Relaxed point defects in CdLi4Ge2Te2Se5 (P1)

Each is one defect in a periodic cell, named by the atoms that it adds and removes. Nearby atoms may have rearranged, and its site needn't be the most stable one. Unless it was free, the lattice is the bulk crystal's, which may come from another functional.

One Se vacancy (Cd4Ge8Li16Se19Te8, charge +2), loosely relaxed in r2SCAN+rVV10:
55
Lattice="-3.6736 -5.029 9.2052 2.2234 -10.914 0.0476 8.3484 6.0873 9.0849" pbc="T T T"
Cd 2.453 -10.504 0.606
Li 1.281 -3.654 1.664
Se -0.237 -1.69 2.013
Ge 2.225 -7.396 2.66
Se 0.975 -5.533 3.253
Li 1.13 -0.819 3.973
Te 4.693 -3.724 4.531
Te 2.247 -9.185 4.591
Li -0.283 -10.181 5.158
Li 2.066 -4.497 5.238
Li 4.27 0.873 5.165
Se -1.32 -7.948 5.885
Se 5.751 -7.758 5.874
Se 1.067 -2.326 5.936
Ge 5.992 -2.587 6.513
Ge 3.546 -8.056 6.588
Ge -1.147 -2.64 6.551
Se 2.298 -6.125 7.124
Se 4.718 -0.672 7.054
Se -0.158 -11.637 7.179
Li 0.046 -6.962 7.817
Li 6.806 -6.787 7.844
Li 2.414 -1.353 7.784
Te -1.109 -4.501 8.357
Te 6.114 -4.287 8.444
Te 3.655 -9.802 8.473
Te 8.514 1.193 8.511
Cd 5.786 0.558 9.121
Cd 1.037 -10.391 9.249
Cd 3.455 -4.875 9.192
Se -0.165 -8.136 9.996
Se 6.893 -8.075 9.969
Se 2.234 -2.613 9.974
Se 9.288 -2.363 10.042
Li -0.092 -3.301 10.659
Li 7.022 -3.192 10.742
Li 4.562 -8.676 10.767
Se 0.796 -12.125 11.249
Se 3.259 -6.571 11.236
Se 5.715 -1.109 11.196
Ge 1.009 -7.032 11.736
Ge 8.077 -6.964 11.694
Ge 3.461 -1.511 11.661
Se -0.293 -5.178 12.293
Se 6.854 -5.096 12.323
Se 4.441 -10.598 12.422
Li 7.065 -0.204 13.068
Li 2.136 -11.24 13.152
Li 4.602 -5.783 13.156
Te 3.312 -3.278 13.697
Te 5.921 2.255 13.662
Li 5.482 -9.271 14.209
Se 4.547 -7.222 15.156
Ge 5.029 -2.756 15.491
Li 5.937 -6.32 17.002

One Se vacancy (Cd4Ge8Li16Se19Te8, charge -2), relaxed in r2SCAN+rVV10:
55
Lattice="-3.6736 -5.029 9.2052 2.2234 -10.914 0.0476 8.3484 6.0873 9.0849" pbc="T T T"
Li 1.223 -3.683 1.469
Se -0.13 -1.589 2
Ge 2.067 -7.636 2.384
Se 1.023 -5.596 3.049
Li 1.062 -0.662 4.019
Te 2.192 -9.09 4.517
Te 4.756 -3.846 4.464
Li 4.227 -6.807 4.685
Li 4.629 0.91 5.088
Li -0.292 -10.007 5.212
Li 1.972 -4.604 5.206
Se -1.326 -7.808 5.905
Se 1.135 -2.304 5.932
Se 5.725 -8.067 6.171
Ge 5.99 -2.642 6.468
Ge -1.073 -2.625 6.609
Ge 3.481 -8.591 6.971
Se 4.76 -0.706 7.017
Se 2.489 -6.215 7.103
Se -0.014 -11.563 7.22
Li 0.127 -6.794 7.716
Li 7.091 -6.812 7.746
Li 2.453 -1.409 7.932
Te 6.089 -4.352 8.392
Te -1.074 -4.404 8.476
Cd 3.391 -4.845 9.145
Cd 10.466 -4.703 9.057
Cd 5.946 0.566 9.107
Te 3.898 -10.078 9.297
Cd 1.168 -10.463 9.432
Se 9.21 -2.438 9.566
Se -0.1 -8.126 9.913
Se 6.997 -8.015 10.012
Se 2.262 -2.667 10.083
Li 7.022 -3.118 10.628
Li -0.055 -3.267 10.769
Li 4.733 -8.334 10.993
Se 5.691 -1.063 11.122
Se 3.226 -6.449 11.311
Se 0.736 -12.174 11.366
Ge 0.99 -7.065 11.737
Ge 8.205 -6.885 11.696
Ge 3.285 -1.085 11.716
Se 6.936 -5.029 12.318
Se -0.282 -5.225 12.377
Li 7.135 -0.224 12.963
Li 4.635 -5.589 13.178
Te 3.501 -3.163 13.598
Te 5.991 2.302 13.661
Li 5.609 -9.486 14.381
Se 4.528 -7.335 14.925
Ge 4.784 -2.107 15.564
Se 3.494 -0.188 16.168
Li 5.924 -6.175 16.682
Te 4.878 -3.786 17.518

One Te vacancy (Cd4Ge8Li16Se20Te7, charge +2), loosely relaxed in r2SCAN+rVV10:
55
Lattice="-3.6736 -5.029 9.2052 2.2234 -10.914 0.0476 8.3484 6.0873 9.0849" pbc="T T T"
Li 1.145 -3.686 1.594
Se -0.19 -1.613 2.127
Ge 2.151 -7.575 2.563
Se 0.983 -5.669 3.183
Li 1.261 -0.869 4.014
Te 2.145 -9.308 4.584
Te 4.682 -3.731 4.574
Li 1.993 -4.485 5.146
Li 4.493 0.831 5.067
Li -0.562 -10.085 5.241
Se -1.394 -7.869 5.93
Se 1.113 -2.315 6.005
Se 5.677 -7.958 6.121
Ge 3.441 -7.709 6.107
Ge 5.999 -2.527 6.53
Ge -1.106 -2.718 6.6
Se -0.085 -11.643 7.143
Se 4.775 -0.574 7.1
Se 2.252 -6.096 7.165
Li -0.11 -6.883 7.765
Li 7.129 -6.699 7.832
Li 2.587 -1.514 7.829
Te 6.086 -4.273 8.423
Te 8.569 1.207 8.414
Te -1.042 -4.422 8.515
Cd 10.55 -4.819 9.152
Cd 5.967 0.601 9.21
Cd 3.513 -4.8 9.312
Cd 0.372 -10.593 9.457
Se 9.368 -2.512 9.863
Se -0.186 -8.132 9.972
Se 6.978 -8.038 9.953
Se 2.231 -2.592 10.019
Li -0.046 -3.282 10.746
Li 7.072 -3.148 10.706
Li 4.764 -8.691 10.866
Se 3.287 -6.695 11.145
Se 5.714 -1.097 11.228
Se 0.788 -12.185 11.455
Ge 1.046 -7.109 11.736
Ge 8.13 -6.94 11.732
Ge 3.472 -1.54 11.754
Se -0.207 -5.229 12.29
Se 6.861 -5.074 12.29
Se 4.403 -10.594 12.359
Li 4.584 -5.729 13.099
Li 7.054 -0.199 13.124
Li 2.234 -11.264 13.355
Te 3.415 -3.254 13.745
Te 5.906 2.267 13.694
Li 5.462 -9.488 14.356
Se 4.526 -7.264 15.05
Ge 4.758 -2.102 15.709
Se 3.516 -0.163 16.233
Li 5.895 -6.258 16.865

One Te vacancy (Cd4Ge8Li16Se20Te7, charge -2), loosely relaxed in r2SCAN+rVV10:
55
Lattice="-3.6736 -5.029 9.2052 2.2234 -10.914 0.0476 8.3484 6.0873 9.0849" pbc="T T T"
Li 1.212 -3.759 1.662
Se -0.144 -1.605 2.097
Ge 2.139 -7.882 2.869
Se 0.955 -5.733 3.127
Li 1.146 -0.675 4.043
Te 4.641 -3.764 4.536
Li -0.388 -10.033 5.244
Li 1.881 -4.615 5.154
Li 4.529 0.991 5.172
Se 5.689 -7.842 5.937
Se 1.085 -2.311 5.92
Se -1.337 -7.823 5.985
Ge 3.304 -8.37 6.198
Ge 5.95 -2.598 6.511
Ge -1.126 -2.622 6.599
Se 2.283 -6.208 7.01
Se 4.714 -0.658 7.087
Se -0.074 -11.562 7.185
Li 7.03 -6.811 7.715
Li 0.037 -6.799 7.842
Li 2.361 -1.297 7.859
Te 6.018 -4.342 8.408
Te 8.534 1.203 8.437
Te 3.678 -9.764 8.526
Te -1.096 -4.376 8.492
Cd 3.328 -4.984 9.055
Cd 10.447 -4.68 9.153
Cd 5.867 0.614 9.157
Cd 1.166 -10.461 9.41
Se 9.324 -2.443 9.791
Se -0.176 -8.125 10.01
Se 6.931 -8.002 10.007
Se 2.27 -2.663 9.994
Li 7.104 -3.151 10.582
Li 4.588 -8.682 10.776
Li -0.082 -3.174 10.758
Se 3.239 -6.569 11.24
Se 5.735 -1.096 11.209
Se 0.734 -12.132 11.354
Ge 8.172 -6.919 11.724
Ge 3.478 -1.559 11.712
Ge 0.984 -7.048 11.765
Se 6.955 -5.013 12.313
Se 4.495 -10.594 12.425
Se -0.22 -5.135 12.384
Li 4.673 -5.74 13.11
Li 7.097 -0.156 13.125
Li 2.203 -11.38 13.19
Te 3.509 -3.29 13.718
Te 5.882 2.309 13.708
Li 5.484 -9.504 14.425
Se 4.499 -7.284 15.052
Ge 4.79 -2.121 15.711
Se 3.509 -0.21 16.266
Li 5.924 -6.248 16.873

One Te vacancy (Cd4Ge8Li16Se20Te7, charge +1, atomic moments summing to 0.6 μB), relaxed in r2SCAN+rVV10:
55
Lattice="-3.6736 -5.029 9.2052 2.2234 -10.914 0.0476 8.3484 6.0873 9.0849" pbc="T T T"
Li 1.146 -3.724 1.602
Se -0.181 -1.645 2.086
Ge 2.135 -7.654 2.608
Se 1.027 -5.677 3.189
Li 1.184 -0.752 3.985
Te 4.688 -3.802 4.585
Te 2.128 -9.254 4.651
Li 4.472 0.918 5.071
Li -0.523 -10.068 5.232
Li 1.946 -4.488 5.259
Ge 3.525 -7.278 5.739
Se -1.397 -7.861 5.93
Se 1.083 -2.237 5.969
Se 5.635 -8.063 6.329
Ge 5.995 -2.562 6.526
Ge -1.11 -2.689 6.606
Se 4.782 -0.591 7.056
Se -0.11 -11.629 7.169
Se 2.183 -6.057 7.244
Li -0.091 -6.914 7.789
Li 7.106 -6.69 7.798
Li 2.575 -1.487 7.807
Te 8.559 1.208 8.398
Te -1.064 -4.422 8.501
Te 6.081 -4.271 8.453
Cd 10.527 -4.801 9.15
Cd 3.466 -4.859 9.243
Cd 5.942 0.605 9.166
Cd 0.368 -10.636 9.519
Se 9.361 -2.495 9.838
Se 6.977 -8.029 9.947
Se -0.187 -8.16 10.001
Se 2.264 -2.598 10.002
Li -0.016 -3.318 10.736
Li 7.089 -3.145 10.713
Li 4.738 -8.704 10.816
Se 3.286 -6.7 11.177
Se 5.739 -1.074 11.214
Se 0.794 -12.248 11.487
Ge 8.141 -6.948 11.724
Ge 3.496 -1.542 11.736
Ge 1.049 -7.136 11.769
Se 4.405 -10.609 12.348
Se -0.202 -5.251 12.316
Se 6.876 -5.079 12.295
Li 4.602 -5.753 13.101
Li 7.095 -0.185 13.12
Li 2.333 -11.454 13.483
Te 3.439 -3.27 13.716
Te 5.917 2.273 13.698
Li 5.48 -9.498 14.335
Se 4.526 -7.292 15.047
Ge 4.751 -2.096 15.69
Se 3.509 -0.16 16.222
Li 5.878 -6.257 16.852

One Li vacancy (Cd4Ge8Li15Se20Te8, charge -1), loosely relaxed in r2SCAN+rVV10:
55
Lattice="-3.6736 -5.029 9.2052 2.2234 -10.914 0.0476 8.3484 6.0873 9.0849" pbc="T T T"
Li 1.181 -3.755 1.578
Se -0.192 -1.686 2.072
Ge 2.253 -7.506 2.597
Se 0.962 -5.649 3.203
Li 1.168 -0.789 4.002
Te 4.843 -3.845 4.485
Te 2.198 -9.237 4.606
Li 2.163 -4.583 5.149
Li 4.438 1.038 5.173
Li -0.417 -10.076 5.264
Se 5.694 -7.636 5.818
Se 1.085 -2.403 5.902
Se -1.378 -7.861 5.984
Ge 5.978 -2.593 6.478
Ge 3.565 -8.068 6.564
Ge -1.13 -2.702 6.581
Se 4.712 -0.661 7.036
Se 2.264 -6.157 7.12
Se -0.115 -11.662 7.202
Li 7.038 -6.781 7.737
Li -0.036 -6.839 7.849
Li 2.401 -1.362 7.773
Te 6.068 -4.289 8.43
Te 8.482 1.201 8.396
Te 3.629 -9.809 8.481
Te -1.057 -4.372 8.552
Cd 5.836 0.591 9.129
Cd 3.433 -4.917 9.176
Cd 10.529 -4.792 9.158
Cd 1.017 -10.455 9.346
Se 9.384 -2.502 9.931
Se -0.184 -8.131 10.015
Se 6.89 -8.039 9.985
Se 2.248 -2.657 9.952
Li 7.061 -3.145 10.692
Li 4.586 -8.743 10.823
Li -0.065 -3.153 10.85
Se 3.273 -6.603 11.23
Se 5.685 -1.078 11.2
Se 0.831 -11.983 11.492
Ge 8.123 -6.963 11.713
Ge 3.414 -1.532 11.699
Ge 1.025 -7.087 11.785
Se 6.908 -5.068 12.321
Se 4.263 -10.704 12.37
Se -0.219 -5.202 12.379
Li 7.059 -0.224 13.121
Li 4.639 -5.753 13.15
Te 3.452 -3.282 13.702
Te 5.856 2.247 13.691
Li 5.35 -9.538 14.307
Se 4.549 -7.285 15.105
Ge 4.742 -2.106 15.679
Se 3.495 -0.172 16.238
Li 5.892 -6.27 16.945

One Cd vacancy (Cd3Ge8Li16Se20Te8, charge -1, atomic moments summing to 0.6 μB), relaxed in r2SCAN+rVV10:
55
Lattice="-3.6736 -5.029 9.2052 2.2234 -10.914 0.0476 8.3484 6.0873 9.0849" pbc="T T T"
Li 1.117 -3.717 1.573
Se -0.077 -1.533 2.107
Ge 2.2 -7.511 2.597
Se 0.946 -5.65 3.228
Li 1.273 -0.743 4.048
Te 2.176 -9.232 4.603
Te 4.68 -3.793 4.552
Li -0.501 -10.136 5.171
Li 2.001 -4.517 5.212
Li 4.44 0.801 5.297
Se 5.729 -7.819 5.908
Se 1.063 -2.298 5.981
Se -1.462 -7.996 6.087
Ge 5.963 -2.564 6.548
Ge 3.511 -8.078 6.582
Ge -1.174 -2.648 6.569
Se 2.274 -6.136 7.142
Se -0.232 -11.632 7.176
Se 4.884 -0.663 7.24
Li -0.053 -6.851 7.818
Li 7.11 -6.804 7.771
Li 2.554 -1.347 7.812
Te 6.063 -4.365 8.427
Te 3.609 -9.815 8.481
Te -1.092 -4.391 8.471
Te 7.98 1.367 8.557
Cd 10.493 -4.734 9.12
Cd 0.986 -10.408 9.241
Cd 3.439 -4.897 9.248
Se 5.183 2.672 9.812
Se 9.32 -2.474 9.94
Se -0.211 -8.144 9.997
Se 2.26 -2.639 9.992
Li 4.924 -8.726 10.639
Li -0.041 -3.281 10.742
Li 6.959 -3.099 10.682
Se 5.686 -1.006 11.137
Se 3.32 -6.704 11.221
Se 0.791 -12.123 11.283
Ge 8.246 -6.954 11.641
Ge 3.536 -1.542 11.708
Ge 1.052 -7.13 11.751
Se 6.868 -5.146 12.21
Se 4.442 -10.582 12.289
Se -0.123 -5.207 12.361
Li 7.023 -0.403 13.135
Li 2.217 -11.268 13.189
Li 4.592 -5.735 13.178
Te 5.976 2.259 13.629
Te 3.356 -3.251 13.741
Li 5.512 -9.432 14.237
Se 4.538 -7.298 15.118
Ge 4.621 -2.082 15.738
Se 3.476 -0.057 16.165
Li 5.691 -6.123 17.005

One Ge vacancy (Cd4Ge7Li16Se20Te8, charge -4), loosely relaxed in r2SCAN+rVV10:
55
Lattice="-3.6736 -5.029 9.2052 2.2234 -10.914 0.0476 8.3484 6.0873 9.0849" pbc="T T T"
Cd 2.214 -10.819 0.163
Li 1.18 -3.806 1.504
Se -0.17 -1.71 2.081
Ge 2.198 -7.686 2.793
Se 0.98 -5.666 3.144
Li 1.009 -0.616 4.052
Li 5.895 -6.639 4.354
Te 4.592 -3.937 4.559
Te 2.494 -9.051 4.947
Li 4.637 0.796 5.045
Li -0.046 -10.052 5.341
Li 1.814 -4.577 5.301
Se -1.217 -7.831 5.936
Se 0.93 -2.301 5.902
Se 6.26 -8.14 6.348
Ge 5.87 -2.701 6.529
Ge -1.24 -2.685 6.625
Se 2.485 -6.068 7.039
Se 4.511 -0.854 6.967
Se -0.269 -11.701 7.296
Li 0.319 -6.858 7.801
Li 7.249 -6.532 7.807
Li 2.182 -1.358 7.914
Cd 5.461 1.387 8.081
Te 3.558 -9.771 8.225
Te 8.285 1.264 8.324
Te -1.044 -4.454 8.509
Te 6.058 -4.269 8.555
Cd 3.293 -4.931 9.093
Cd 1.271 -10.58 9.356
Se -0.155 -8.235 9.964
Se 6.8 -7.793 10.044
Se 9.323 -2.522 9.959
Se 2.226 -2.679 10.076
Li 4.44 -8.868 10.588
Li -0.099 -3.308 10.813
Li 6.966 -2.969 10.788
Se 5.607 -0.801 10.976
Se 3.232 -6.676 11.238
Se 0.809 -12.174 11.432
Ge 3.494 -1.461 11.672
Ge 0.99 -7.199 11.77
Ge 8.121 -6.887 11.757
Se -0.273 -5.307 12.355
Se 4.334 -10.629 12.451
Se 6.996 -4.975 12.488
Li 7.048 -0.253 12.975
Li 4.703 -5.824 13.073
Te 3.661 -3.256 13.605
Te 5.845 2.247 13.672
Li 5.438 -9.439 14.328
Se 4.421 -7.283 15.089
Ge 4.897 -2.055 15.609
Se 3.698 -0.077 16.193
Li 5.723 -6.263 16.994

One Ge vacancy (Cd4Ge7Li16Se20Te8, charge -3, atomic moments summing to 0.6 μB), loosely relaxed in r2SCAN+rVV10:
55
Lattice="-3.6736 -5.029 9.2052 2.2234 -10.914 0.0476 8.3484 6.0873 9.0849" pbc="T T T"
Li 1.197 -3.796 1.468
Se -0.193 -1.686 2.016
Ge 2.224 -7.599 2.651
Se 0.99 -5.635 3.135
Li 1.017 -0.66 3.97
Li 5.603 -6.813 4.495
Te 4.647 -3.914 4.535
Te 2.482 -9.058 4.697
Li 4.638 0.762 5.064
Li -0.058 -9.927 5.284
Li 1.886 -4.645 5.328
Se -1.318 -7.764 5.928
Se 1.001 -2.32 5.866
Ge 5.995 -2.76 6.5
Se 6.065 -8.367 6.576
Ge -1.172 -2.635 6.62
Se 4.66 -0.898 6.913
Se 2.493 -6.23 7.045
Se -0.119 -11.579 7.257
Li 0.23 -6.766 7.772
Li 2.362 -1.444 7.801
Li 7.168 -6.685 7.915
Te 8.28 1.256 8.315
Te 3.937 -9.811 8.377
Te -1.099 -4.406 8.499
Te 6.08 -4.315 8.543
Cd 5.405 1.057 8.582
Cd 3.293 -4.971 9.045
Cd 10.481 -4.708 9.176
Cd 1.351 -10.381 9.265
Se -0.114 -8.178 9.94
Se 9.314 -2.449 9.894
Se 2.197 -2.691 9.996
Se 6.758 -7.806 10.169
Li 6.958 -2.939 10.738
Li 4.45 -8.814 10.818
Li -0.124 -3.278 10.788
Se 5.524 -0.776 10.969
Se 0.824 -12.077 11.327
Se 3.25 -6.611 11.266
Ge 3.386 -1.479 11.65
Ge 1.015 -7.146 11.767
Ge 8.129 -6.822 11.797
Se -0.278 -5.282 12.358
Se 4.171 -10.728 12.507
Se 6.996 -4.898 12.476
Li 7.027 -0.189 12.953
Li 4.716 -5.774 13.126
Te 3.566 -3.245 13.618
Te 5.875 2.318 13.7
Li 5.45 -9.505 14.277
Se 4.541 -7.335 15.078
Ge 4.805 -2.043 15.617
Se 3.545 -0.111 16.194
Li 5.846 -6.191 16.928

One interstitial Se atom (Cd4Ge8Li16Se21Te8, charge -2), loosely relaxed in r2SCAN+rVV10:
57
Lattice="-3.6736 -5.029 9.2052 2.2234 -10.914 0.0476 8.3484 6.0873 9.0849" pbc="T T T"
Cd 2.283 -10.839 0.145
Li 1.25 -3.756 1.554
Ge 2.507 -7.397 2.081
Se -0.064 -1.653 2.132
Se 1.132 -5.746 3.079
Se 3.525 -8.935 3.426
Li 0.986 -0.486 4.137
Te 4.684 -3.899 4.431
Li 2.062 -4.6 5.159
Li 4.416 0.952 5.185
Se 5.839 -7.687 5.94
Se 1.024 -2.383 5.892
Te 1.759 -9.452 5.951
Ge 5.932 -2.705 6.422
Ge -1.209 -2.782 6.501
Ge 3.728 -8.06 6.894
Se -0.401 -11.92 7.019
Se 4.664 -0.782 7.022
Se 2.496 -6.014 7.227
Li 0.178 -6.924 7.638
Li 2.272 -1.308 7.815
Li 7.074 -6.778 7.869
Te -1.001 -4.508 8.413
Te 8.438 1.185 8.402
Te 6.125 -4.281 8.463
Cd 1.198 -9.89 8.647
Te 4.108 -9.687 8.882
Cd 5.76 0.517 9.084
Cd 3.482 -4.764 9.306
Se 9.35 -2.474 9.714
Se -0.177 -7.955 9.943
Se 6.946 -8.093 10.032
Se 2.156 -2.603 10.044
Se 0.952 -11.641 10.543
Li -0.333 -3.148 10.743
Li 7.164 -3.127 10.706
Li 4.75 -8.616 11.201
Se 5.664 -1.145 11.186
Se 3.304 -6.565 11.26
Ge 8.256 -7.009 11.678
Ge 1.041 -7.049 11.756
Ge 3.414 -1.584 11.772
Se 6.916 -5.142 12.18
Se -0.187 -5.19 12.349
Se 4.393 -10.695 12.577
Li 1.934 -11.573 12.904
Li 7.234 -0.393 13.021
Li 4.671 -5.723 13.131
Te 5.988 2.076 13.549
Te 3.414 -3.337 13.75
Li 7.544 -4.162 14.311
Li 5.593 -9.545 14.438
Se 4.47 -7.366 14.959
Se 6.888 -1.853 15.041
Ge 4.67 -2.084 15.712
Se 3.475 -0.156 16.355
Li 5.659 -6.304 16.794

One interstitial Se atom (Cd4Ge8Li16Se21Te8, charge -1, atomic moments summing to 0.6 μB), loosely relaxed in r2SCAN+rVV10:
57
Lattice="-3.6736 -5.029 9.2052 2.2234 -10.914 0.0476 8.3484 6.0873 9.0849" pbc="T T T"
Cd 2.23 -10.832 0.133
Li 1.229 -3.736 1.541
Ge 2.391 -7.347 2.112
Se -0.117 -1.657 2.106
Se 1.06 -5.702 3.113
Se 3.371 -8.921 3.507
Li 1.112 -0.688 4.092
Te 4.689 -3.836 4.445
Li 2.102 -4.649 5.163
Li 4.455 0.927 5.154
Te 1.91 -9.555 5.675
Se 1.099 -2.445 5.918
Se -1.408 -7.917 5.977
Se 5.83 -7.743 5.95
Ge 5.958 -2.665 6.441
Ge -1.139 -2.758 6.516
Ge 3.706 -8.096 6.89
Se 4.691 -0.742 7.025
Se -0.273 -11.812 7.062
Se 2.457 -6.074 7.213
Li 0.111 -6.825 7.695
Li 2.339 -1.317 7.814
Li 7.085 -6.783 7.85
Te 6.112 -4.286 8.443
Te 8.464 1.185 8.399
Te -1.043 -4.458 8.451
Cd 1.139 -10.048 8.681
Te 3.948 -9.742 8.878
Cd 5.809 0.534 9.095
Cd 3.477 -4.787 9.269
Se 9.319 -2.448 9.711
Se -0.171 -8.027 9.9
Se 6.919 -8.107 10.011
Se 2.198 -2.599 10.028
Se 0.917 -11.737 10.705
Li -0.207 -3.17 10.723
Li 7.118 -3.113 10.69
Li 4.724 -8.632 11.16
Se 3.298 -6.563 11.242
Se 5.674 -1.111 11.203
Ge 1.041 -7.062 11.704
Ge 8.203 -7.003 11.672
Ge 3.426 -1.564 11.771
Se 6.884 -5.129 12.169
Se -0.211 -5.202 12.321
Se 4.397 -10.678 12.573
Li 1.978 -11.479 13.003
Li 4.647 -5.718 13.127
Li 7.16 -0.331 13.066
Te 5.951 2.15 13.602
Te 3.451 -3.309 13.748
Li 7.549 -4.124 14.293
Li 5.557 -9.542 14.445
Se 4.496 -7.342 14.965
Ge 4.715 -2.081 15.722
Se 3.489 -0.165 16.338
Li 5.736 -6.265 16.778

One interstitial Te atom (Cd4Ge8Li16Se20Te9, charge -2), loosely relaxed in r2SCAN+rVV10:
57
Lattice="-3.6736 -5.029 9.2052 2.2234 -10.914 0.0476 8.3484 6.0873 9.0849" pbc="T T T"
Li 1.183 -3.791 1.646
Se -0.189 -1.745 2.116
Ge 2.194 -7.65 2.577
Se 0.815 -5.821 3.041
Se 3.259 -0.303 3.269
Li 1.06 -0.962 4.135
Te 2.114 -9.392 4.56
Te 4.039 -4.056 4.732
Li 1.515 -4.799 5.142
Li 4.422 0.915 5.164
Li -0.54 -10.122 5.338
Se 5.686 -7.775 5.866
Se -1.384 -7.892 6.043
Ge 6.398 -2.343 5.955
Se 1.051 -2.533 6.058
Ge 3.483 -8.236 6.462
Ge -1.191 -2.688 6.678
Se 2.187 -6.359 7.021
Se 4.931 -0.564 7.042
Se -0.084 -11.605 7.284
Li 2.68 -1.354 7.607
Li 7.01 -6.774 7.776
Li -0.082 -6.906 7.954
Cd 4.01 -4.759 8.03
Te 6.606 -4.08 8.071
Te 3.653 -9.916 8.413
Te -1.162 -4.47 8.543
Te 8.446 1.277 8.505
Cd 5.775 0.689 9.135
Cd 10.444 -4.867 9.203
Cd 1.072 -10.463 9.407
Se 9.307 -2.591 9.931
Se 6.816 -7.961 10.022
Se -0.228 -8.246 10.055
Se 2.068 -1.925 10.05
Te 2.731 -4.599 10.539
Li 6.842 -3.092 10.556
Li 4.542 -8.772 10.747
Li 0.07 -3.499 10.785
Se 5.58 -0.968 11.249
Se 0.808 -12.312 11.313
Se 3.049 -7.017 11.718
Ge 8.108 -6.938 11.736
Ge 3.333 -1.233 11.925
Ge 0.705 -7.367 12.076
Se 7.039 -4.948 12.261
Se 4.404 -10.272 12.739
Li 4.758 -5.567 12.993
Li 2.018 -11.123 13.216
Li 7.002 -0.338 13.155
Te 3.407 -3.207 13.698
Te 5.957 2.238 13.696
Li 5.59 -9.166 14.645
Se 5.093 -6.787 15.069
Ge 4.713 -2.109 15.735
Se 3.439 -0.189 16.283
Li 5.98 -6.123 17.176

One interstitial Cd atom (Cd5Ge8Li16Se20Te8, charge +2), relaxed in r2SCAN+rVV10:
57
Lattice="-3.6736 -5.029 9.2052 2.2234 -10.914 0.0476 8.3484 6.0873 9.0849" pbc="T T T"
Cd 0.081 0.003 0.129
Li 1.179 -3.791 1.617
Se -0.133 -1.7 2.156
Ge 2.313 -7.494 2.592
Se 1.042 -5.674 3.243
Li 1.371 -0.941 3.998
Te 2.609 -9.255 4.563
Te 4.778 -3.659 4.551
Li 4.548 0.985 5.132
Cd 0.02 -9.91 5.231
Li 2.151 -4.545 5.166
Se -1.307 -7.752 6.03
Se 5.883 -7.736 5.99
Se 1.136 -2.386 5.972
Ge 6.045 -2.467 6.529
Ge -1.071 -2.716 6.6
Ge 3.686 -8.041 6.67
Se 2.37 -6.139 7.079
Se 4.795 -0.554 7.082
Se -0.157 -11.679 7.275
Li 7.182 -6.72 7.834
Li 2.522 -1.36 7.777
Li 0.101 -6.804 7.913
Te 6.177 -4.237 8.398
Te 8.58 1.168 8.377
Te 3.661 -9.855 8.479
Te -0.992 -4.375 8.553
Cd 3.519 -4.815 9.114
Cd 5.889 0.701 9.172
Cd 1.045 -10.277 9.324
Se -0.233 -8.085 10.04
Se 6.945 -7.935 10.042
Se 2.337 -2.594 9.976
Se 9.378 -2.619 10.098
Li 7 -3.137 10.743
Li 4.663 -8.758 10.759
Li 0.041 -3.185 10.77
Se 3.279 -6.679 11.015
Se 5.777 -1.018 11.201
Se 0.877 -12.049 11.286
Ge 1.065 -7.017 11.717
Ge 3.537 -1.509 11.701
Ge 8.2 -6.98 11.801
Se -0.133 -5.129 12.333
Se 4.477 -10.607 12.413
Se 6.9 -5.065 12.434
Li 4.499 -5.878 12.907
Li 7.121 -0.191 13.105
Li 2.208 -11.223 13.259
Te 3.549 -3.254 13.717
Te 5.912 2.237 13.745
Li 5.483 -9.491 14.399
Se 4.619 -7.201 15.047
Li 5.806 -4.929 15.04
Ge 4.785 -2.063 15.728
Se 3.593 -0.135 16.308
Li 5.931 -6.557 17.139

One interstitial Cd atom (Cd5Ge8Li16Se20Te8, charge +1, atomic moments summing to 0.6 μB), relaxed in r2SCAN+rVV10:
57
Lattice="-3.6736 -5.029 9.2052 2.2234 -10.914 0.0476 8.3484 6.0873 9.0849" pbc="T T T"
Cd 2.284 -10.873 0.197
Li 1.17 -3.836 1.61
Se -0.12 -1.723 2.143
Ge 2.32 -7.462 2.623
Se 1.07 -5.65 3.323
Li 1.377 -0.974 3.977
Te 4.793 -3.67 4.546
Te 2.666 -9.263 4.553
Li 4.58 0.999 5.112
Cd 0.071 -9.939 5.204
Li 2.19 -4.529 5.21
Se -1.232 -7.824 6.017
Se 5.909 -7.728 6.029
Se 1.123 -2.388 5.969
Ge 6.035 -2.445 6.525
Ge -1.085 -2.747 6.601
Ge 3.703 -8.043 6.682
Se 2.378 -6.148 7.09
Se 4.774 -0.54 7.072
Se -0.168 -11.711 7.255
Li 2.51 -1.35 7.755
Li 0.099 -6.829 7.869
Li 7.203 -6.643 7.862
Te 6.125 -4.196 8.419
Te 8.609 1.087 8.439
Te 3.649 -9.865 8.482
Te -0.983 -4.398 8.56
Cd 3.467 -4.781 9.131
Cd 5.947 0.656 9.172
Cd 1.008 -10.284 9.293
Se 2.279 -2.556 9.937
Se -0.242 -8.083 10.032
Se 6.969 -7.968 10.02
Se 9.389 -2.588 10.135
Li 4.696 -8.795 10.757
Li 0.017 -3.192 10.775
Li 7.012 -3.137 10.763
Se 3.288 -6.712 10.978
Se 5.751 -1.043 11.211
Se 0.886 -12.029 11.287
Ge 1.079 -7.032 11.703
Ge 3.51 -1.565 11.711
Ge 8.215 -7.017 11.786
Se -0.128 -5.15 12.332
Se 4.487 -10.624 12.422
Se 6.932 -5.097 12.423
Li 4.495 -5.843 12.862
Li 7.14 -0.254 13.123
Li 2.228 -11.237 13.269
Te 3.502 -3.342 13.621
Te 5.914 2.202 13.731
Li 5.461 -9.426 14.394
Se 4.592 -7.138 15.022
Li 5.767 -4.813 15.051
Ge 4.737 -1.991 15.752
Se 3.539 0.078 16.352
Li 5.882 -6.54 17.146
